Relaxed crystal structures

UIr2Si2 (I4/mmm), relaxed in r2SCAN:
{"group": "I4/mmm", "cell": {"a": 4.065, "c": 9.998}, "sites": [["U", "2a", 0, 0, 0], ["Ir", "4d", 0, 0.5, 0.25], ["Si", "4e", 0, 0, 0.3803]]}

UIrSi (Pnma), relaxed in r2SCAN:
{"group": "Pnma", "cell": {"a": 6.976, "b": 4.261, "c": 7.402}, "sites": [["U", "4c", 0.0114, 0.25, 0.2056], ["Ir", "4c", 0.2837, 0.25, 0.911], ["Si", "4c", 0.1797, 0.25, 0.5844]]}

YIrAl (P-62m), relaxed in r2SCAN:
{"group": "P-62m", "cell": {"a": 7.02, "c": 4.025}, "sites": [["Y", "3f", 0.415, 0, 0], ["Ir", "1a", 0, 0, 0], ["Ir", "2d", "1/3", "2/3", 0.5], ["Al", "3g", 0.7613, 0, 0.5]]}
